Relaxed structures from a DFT study of CH2F2 adsorbed on Si(100)-(2×1), with one OH and one H on each dimer, and every OH on the same side of the row

They can include metastable forms and reference structures, such as a clean host or a free molecule. Learned potentials proposed many of the starting structures, and made any amorphous part.

A slab (CF2H26O4Si56), relaxed in r2SCAN+rVV10 with the first 32 atoms held:
89
Lattice="10.8715 0 0 0 10.8715 0 0 0 28" pbc="T T F"
H 0.806 0.806 5.006
H 6.239 0.804 5
H 1.912 1.912 5.006
H 7.35 1.914 5
H 3.524 3.524 5.006
H 8.957 3.522 5
H 4.63 4.63 5.006
H 10.068 4.632 5
H 0.804 6.239 5
H 6.242 6.242 5.006
H 7.348 7.348 5.006
H 1.914 7.35 5
H 3.522 8.957 5
H 8.959 8.959 5.006
H 4.632 10.068 5
H 10.066 10.066 5.006
Si 0 0 5.928
Si 5.436 0 5.928
Si 2.718 2.718 5.928
Si 8.154 2.718 5.928
Si 0 5.436 5.928
Si 5.436 5.436 5.928
Si 2.718 8.154 5.928
Si 8.154 8.154 5.928
Si 4.077 1.359 7.287
Si 9.513 1.359 7.287
Si 1.359 4.077 7.287
Si 6.795 4.077 7.287
Si 4.077 6.795 7.287
Si 9.513 6.795 7.287
Si 1.359 9.513 7.287
Si 6.795 9.513 7.287
Si 8.129 0.022 8.644
Si 5.453 2.692 8.644
Si 10.85 2.742 8.643
Si 8.176 5.422 8.645
Si 2.695 5.457 8.644
Si 0.018 8.128 8.642
Si 5.415 8.178 8.645
Si 2.747 10.851 8.642
Si 1.369 1.365 9.915
Si 4.07 4.07 9.924
Si 6.799 6.806 9.93
Si 9.503 9.503 9.92
Si 6.787 1.353 10.081
Si 9.515 4.084 10.075
Si 1.356 6.793 10.079
Si 4.084 9.517 10.083
Si 5.452 5.417 11.226
Si 0.028 10.846 11.206
Si 2.717 2.714 11.261
Si 8.149 8.163 11.272
Si 8.153 2.718 11.456
Si 0 5.435 11.486
Si 2.725 8.149 11.465
Si 5.443 10.865 11.501
Si 9.594 1.27 12.648
Si 4.008 1.423 12.743
Si 6.733 4.136 12.724
Si 4.159 6.713 12.688
Si 9.444 6.863 12.739
Si 1.298 9.572 12.718
Si 1.419 4.006 12.754
Si 6.864 9.447 12.791
Si 2.206 0.498 13.938
Si 0.47 2.181 13.922
Si 4.93 3.23 13.934
Si 3.224 4.948 13.942
Si 7.653 5.923 13.948
Si 10.379 8.657 13.941
Si 8.696 10.398 13.948
Si 5.928 7.613 13.964
H 2.537 0.133 15.349
H 5.294 2.893 15.345
H 8.017 5.547 15.348
H 10.756 8.303 15.343
O 10.713 2.465 15.447
O 8.36 0.079 15.488
O 2.756 5.38 15.479
O 5.445 7.903 15.53
H 5.248 8.829 15.72
F 5.342 10.722 15.742
H 8.987 0.752 15.784
H 3.332 6.013 15.921
H 0.39 2.975 16.051
H 6.329 1.313 16.688
C 5.831 0.375 16.923
H 6.48 10.501 17.381
F 4.763 0.611 17.725
